Relaxed surfaces of PtTa7B8 (Pmmn)

Miller indices refer to the conventional cell with roughly a = 3.1 Å, b = 3.3 Å, c = 34.0 Å. A slab's termination, or an adsorbate's site, needn't be the most stable one. Unless it was free, the lattice is the bulk crystal's, which may come from another functional.

A (001) slab (16 B, 2 Pt and 14 Ta atoms), relaxed in RPBE:
32
Lattice="3.1733 0 0 0 3.335 0 0 0 47.6718" pbc="T T F"
Pt 0 0 7.361
Ta 1.587 1.668 8.91
B 0 0 9.794
B 1.587 0 10.719
Ta 0 1.668 11.49
Ta 1.587 0 13.355
B 0 1.668 14.07
B 1.587 1.668 15.047
Ta 0 0 15.943
B 1.587 1.668 16.853
B 0 1.668 17.83
Ta 1.587 0 18.555
Ta 0 1.668 20.383
B 1.587 0 21.124
B 0 0 22.186
Ta 1.587 1.668 22.922
Ta 0 0 24.75
B 1.587 1.668 25.486
B 0 1.668 26.548
Ta 1.587 0 27.289
Ta 0 1.668 29.116
B 1.587 0 29.842
B 0 0 30.818
Ta 1.587 1.668 31.729
B 0 0 32.625
B 1.587 0 33.601
Ta 0 1.668 34.317
Ta 1.587 0 36.181
B 0 1.668 36.952
B 1.587 1.668 37.878
Ta 0 0 38.762
Pt 1.587 1.668 40.311

A (001) slab with O added as an adsorbate (64 B, 1 O, 8 Pt and 56 Ta atoms), relaxed in RPBE with the first 112 atoms held:
129
Lattice="0 6.67 0 -6.3465 -3.335 0 0 0 47.6718" pbc="T T F"
Pt -3.173 0 6.111
Pt 0 0 6.111
Pt -3.173 3.335 6.111
Pt 0 3.335 6.111
Ta -4.76 -1.668 7.66
Ta -4.76 1.668 7.66
Ta -1.587 1.668 7.66
Ta -1.587 5.003 7.66
B -3.173 0 8.544
B 0 0 8.544
B -3.173 3.335 8.544
B 0 3.335 8.544
B -4.76 0 9.469
B -1.587 0 9.469
B -4.76 3.335 9.469
B -1.587 3.335 9.469
Ta -3.173 -1.668 10.24
Ta -3.173 1.668 10.24
Ta 0 1.668 10.24
Ta 0 5.003 10.24
Ta -4.76 0 12.105
Ta -1.587 0 12.105
Ta -4.76 3.335 12.105
Ta -1.587 3.335 12.105
B -3.173 -1.668 12.82
B -3.173 1.668 12.82
B 0 1.668 12.82
B 0 5.003 12.82
B -4.76 -1.668 13.797
B -4.76 1.668 13.797
B -1.587 1.668 13.797
B -1.587 5.003 13.797
Ta -3.173 0 14.693
Ta 0 0 14.693
Ta -3.173 3.335 14.693
Ta 0 3.335 14.693
B -4.76 -1.668 15.603
B -4.76 1.668 15.603
B -1.587 1.668 15.603
B -1.587 5.003 15.603
B -3.173 -1.668 16.58
B -3.173 1.668 16.58
B 0 1.668 16.58
B 0 5.003 16.58
Ta -4.76 0 17.305
Ta -1.587 0 17.305
Ta -4.76 3.335 17.305
Ta -1.587 3.335 17.305
Ta -3.173 -1.668 19.133
Ta -3.173 1.668 19.133
Ta 0 1.668 19.133
Ta 0 5.003 19.133
B -4.76 0 19.874
B -1.587 0 19.874
B -4.76 3.335 19.874
B -1.587 3.335 19.874
B -3.173 0 20.936
B 0 0 20.936
B -3.173 3.335 20.936
B 0 3.335 20.936
Ta -4.76 -1.668 21.672
Ta -4.76 1.668 21.672
Ta -1.587 1.668 21.672
Ta -1.587 5.003 21.672
Ta -3.173 0 23.5
Ta 0 0 23.5
Ta -3.173 3.335 23.5
Ta 0 3.335 23.5
B -4.76 -1.668 24.236
B -4.76 1.668 24.236
B -1.587 1.668 24.236
B -1.587 5.003 24.236
B -3.173 -1.668 25.298
B -3.173 1.668 25.298
B 0 1.668 25.298
B 0 5.003 25.298
Ta -4.76 0 26.039
Ta -1.587 0 26.039
Ta -4.76 3.335 26.039
Ta -1.587 3.335 26.039
Ta -3.173 -1.668 27.866
Ta -3.173 1.668 27.866
Ta 0 1.668 27.866
Ta 0 5.003 27.866
B -4.76 0 28.592
B -1.587 0 28.592
B -4.76 3.335 28.592
B -1.587 3.335 28.592
B -3.173 0 29.568
B 0 0 29.568
B -3.173 3.335 29.568
B 0 3.335 29.568
Ta -4.76 -1.668 30.479
Ta -4.76 1.668 30.479
Ta -1.587 1.668 30.479
Ta -1.587 5.003 30.479
B -3.173 0 31.375
B 0 0 31.375
B -3.173 3.335 31.375
B 0 3.335 31.375
B -4.76 0 32.351
B -1.587 0 32.351
B -4.76 3.335 32.351
B -1.587 3.335 32.351
Ta -3.173 -1.668 33.067
Ta -3.173 1.668 33.067
Ta 0 1.668 33.067
Ta 0 5.003 33.067
Ta -4.76 0 34.931
Ta -1.587 0 34.931
Ta -4.76 3.335 34.931
Ta -1.587 3.335 34.931
B -3.173 -1.668 35.689
B 0 1.649 35.704
B -3.173 1.668 35.689
B 0 5.021 35.704
B -4.77 -1.675 36.626
B -4.77 1.675 36.626
B -1.577 1.66 36.626
B -1.577 5.01 36.626
Ta -3.146 0 37.478
Ta -3.201 3.335 37.478
Ta 0 3.335 37.465
Ta 0 0 37.67
Pt -4.7 -1.526 39.005
Pt -4.7 1.526 39.005
Pt -1.647 1.809 39.005
Pt -1.647 4.861 39.005
O 0 0 39.616

A (001) slab with OH added as an adsorbate (64 B, 1 H, 1 O, 8 Pt and 56 Ta atoms), relaxed in RPBE with the first 112 atoms held:
130
Lattice="0 6.67 0 -6.3465 -3.335 0 0 0 47.6718" pbc="T T F"
Pt -3.173 0 6.111
Pt 0 0 6.111
Pt -3.173 3.335 6.111
Pt 0 3.335 6.111
Ta -4.76 -1.668 7.66
Ta -4.76 1.668 7.66
Ta -1.587 1.668 7.66
Ta -1.587 5.003 7.66
B -3.173 0 8.544
B 0 0 8.544
B -3.173 3.335 8.544
B 0 3.335 8.544
B -4.76 0 9.469
B -1.587 0 9.469
B -4.76 3.335 9.469
B -1.587 3.335 9.469
Ta -3.173 -1.668 10.24
Ta -3.173 1.668 10.24
Ta 0 1.668 10.24
Ta 0 5.003 10.24
Ta -4.76 0 12.105
Ta -1.587 0 12.105
Ta -4.76 3.335 12.105
Ta -1.587 3.335 12.105
B -3.173 -1.668 12.82
B -3.173 1.668 12.82
B 0 1.668 12.82
B 0 5.003 12.82
B -4.76 -1.668 13.797
B -4.76 1.668 13.797
B -1.587 1.668 13.797
B -1.587 5.003 13.797
Ta -3.173 0 14.693
Ta 0 0 14.693
Ta -3.173 3.335 14.693
Ta 0 3.335 14.693
B -4.76 -1.668 15.603
B -4.76 1.668 15.603
B -1.587 1.668 15.603
B -1.587 5.003 15.603
B -3.173 -1.668 16.58
B -3.173 1.668 16.58
B 0 1.668 16.58
B 0 5.003 16.58
Ta -4.76 0 17.305
Ta -1.587 0 17.305
Ta -4.76 3.335 17.305
Ta -1.587 3.335 17.305
Ta -3.173 -1.668 19.133
Ta -3.173 1.668 19.133
Ta 0 1.668 19.133
Ta 0 5.003 19.133
B -4.76 0 19.874
B -1.587 0 19.874
B -4.76 3.335 19.874
B -1.587 3.335 19.874
B -3.173 0 20.936
B 0 0 20.936
B -3.173 3.335 20.936
B 0 3.335 20.936
Ta -4.76 -1.668 21.672
Ta -4.76 1.668 21.672
Ta -1.587 1.668 21.672
Ta -1.587 5.003 21.672
Ta -3.173 0 23.5
Ta 0 0 23.5
Ta -3.173 3.335 23.5
Ta 0 3.335 23.5
B -4.76 -1.668 24.236
B -4.76 1.668 24.236
B -1.587 1.668 24.236
B -1.587 5.003 24.236
B -3.173 -1.668 25.298
B -3.173 1.668 25.298
B 0 1.668 25.298
B 0 5.003 25.298
Ta -4.76 0 26.039
Ta -1.587 0 26.039
Ta -4.76 3.335 26.039
Ta -1.587 3.335 26.039
Ta -3.173 -1.668 27.866
Ta -3.173 1.668 27.866
Ta 0 1.668 27.866
Ta 0 5.003 27.866
B -4.76 0 28.592
B -1.587 0 28.592
B -4.76 3.335 28.592
B -1.587 3.335 28.592
B -3.173 0 29.568
B 0 0 29.568
B -3.173 3.335 29.568
B 0 3.335 29.568
Ta -4.76 -1.668 30.479
Ta -4.76 1.668 30.479
Ta -1.587 1.668 30.479
Ta -1.587 5.003 30.479
B -3.173 0 31.375
B 0 0 31.375
B -3.173 3.335 31.375
B 0 3.335 31.375
B -4.76 0 32.351
B -1.587 0 32.351
B -4.76 3.335 32.351
B -1.587 3.335 32.351
Ta -3.173 -1.668 33.067
Ta -3.173 1.668 33.067
Ta 0 1.668 33.067
Ta 0 5.003 33.067
Ta -4.76 0 34.931
Ta -1.587 0 34.931
Ta -4.76 3.335 34.931
Ta -1.587 3.335 34.931
B -3.172 1.668 35.685
B -0.001 1.667 35.7
B -3.172 5.003 35.7
B -0.001 5.002 35.685
B -4.759 1.668 36.61
B -1.58 1.667 36.612
B -1.595 5.002 36.613
B -4.76 -1.667 36.687
Ta -3.165 0.016 37.491
Ta -3.164 3.319 37.491
Ta -0.008 3.354 37.492
Ta -0.008 6.651 37.492
Pt -4.78 -1.668 39.045
Pt -1.615 1.667 39.027
Pt -1.543 5.003 39.033
Pt -4.759 1.667 39.056
O -4.709 -1.669 41.01
H -5.614 -1.673 41.371

A (001) slab with OH added as an adsorbate (64 B, 1 H, 1 O, 8 Pt and 56 Ta atoms), relaxed in RPBE with the first 112 atoms held:
130
Lattice="0 6.67 0 -6.3465 -3.335 0 0 0 47.6718" pbc="T T F"
Pt -3.173 0 6.111
Pt 0 0 6.111
Pt -3.173 3.335 6.111
Pt 0 3.335 6.111
Ta -4.76 -1.668 7.66
Ta -4.76 1.668 7.66
Ta -1.587 1.668 7.66
Ta -1.587 5.003 7.66
B -3.173 0 8.544
B 0 0 8.544
B -3.173 3.335 8.544
B 0 3.335 8.544
B -4.76 0 9.469
B -1.587 0 9.469
B -4.76 3.335 9.469
B -1.587 3.335 9.469
Ta -3.173 -1.668 10.24
Ta -3.173 1.668 10.24
Ta 0 1.668 10.24
Ta 0 5.003 10.24
Ta -4.76 0 12.105
Ta -1.587 0 12.105
Ta -4.76 3.335 12.105
Ta -1.587 3.335 12.105
B -3.173 -1.668 12.82
B -3.173 1.668 12.82
B 0 1.668 12.82
B 0 5.003 12.82
B -4.76 -1.668 13.797
B -4.76 1.668 13.797
B -1.587 1.668 13.797
B -1.587 5.003 13.797
Ta -3.173 0 14.693
Ta 0 0 14.693
Ta -3.173 3.335 14.693
Ta 0 3.335 14.693
B -4.76 -1.668 15.603
B -4.76 1.668 15.603
B -1.587 1.668 15.603
B -1.587 5.003 15.603
B -3.173 -1.668 16.58
B -3.173 1.668 16.58
B 0 1.668 16.58
B 0 5.003 16.58
Ta -4.76 0 17.305
Ta -1.587 0 17.305
Ta -4.76 3.335 17.305
Ta -1.587 3.335 17.305
Ta -3.173 -1.668 19.133
Ta -3.173 1.668 19.133
Ta 0 1.668 19.133
Ta 0 5.003 19.133
B -4.76 0 19.874
B -1.587 0 19.874
B -4.76 3.335 19.874
B -1.587 3.335 19.874
B -3.173 0 20.936
B 0 0 20.936
B -3.173 3.335 20.936
B 0 3.335 20.936
Ta -4.76 -1.668 21.672
Ta -4.76 1.668 21.672
Ta -1.587 1.668 21.672
Ta -1.587 5.003 21.672
Ta -3.173 0 23.5
Ta 0 0 23.5
Ta -3.173 3.335 23.5
Ta 0 3.335 23.5
B -4.76 -1.668 24.236
B -4.76 1.668 24.236
B -1.587 1.668 24.236
B -1.587 5.003 24.236
B -3.173 -1.668 25.298
B -3.173 1.668 25.298
B 0 1.668 25.298
B 0 5.003 25.298
Ta -4.76 0 26.039
Ta -1.587 0 26.039
Ta -4.76 3.335 26.039
Ta -1.587 3.335 26.039
Ta -3.173 -1.668 27.866
Ta -3.173 1.668 27.866
Ta 0 1.668 27.866
Ta 0 5.003 27.866
B -4.76 0 28.592
B -1.587 0 28.592
B -4.76 3.335 28.592
B -1.587 3.335 28.592
B -3.173 0 29.568
B 0 0 29.568
B -3.173 3.335 29.568
B 0 3.335 29.568
Ta -4.76 -1.668 30.479
Ta -4.76 1.668 30.479
Ta -1.587 1.668 30.479
Ta -1.587 5.003 30.479
B -3.173 0 31.375
B 0 0 31.375
B -3.173 3.335 31.375
B 0 3.335 31.375
B -4.76 0 32.351
B -1.587 0 32.351
B -4.76 3.335 32.351
B -1.587 3.335 32.351
Ta -3.173 -1.668 33.067
Ta -3.173 1.668 33.067
Ta 0 1.668 33.067
Ta 0 5.003 33.067
Ta -4.76 0 34.931
Ta -1.587 0 34.931
Ta -4.76 3.335 34.931
Ta -1.587 3.335 34.931
B -3.172 1.675 35.692
B 0 1.675 35.693
B -3.172 4.995 35.692
B 0 4.995 35.693
B -4.761 -1.668 36.6
B -4.761 1.668 36.6
B -1.585 1.666 36.665
B -1.585 5.004 36.665
Ta -3.229 0 37.461
Ta -6.286 3.335 37.463
Ta -3.171 3.335 37.505
Ta -0.006 3.335 37.509
Pt -4.752 -1.657 39.04
Pt -1.596 1.574 39.019
Pt -4.752 1.657 39.04
Pt -1.596 5.096 39.019
O -1.565 0 40.595
H -2.46 0 40.983
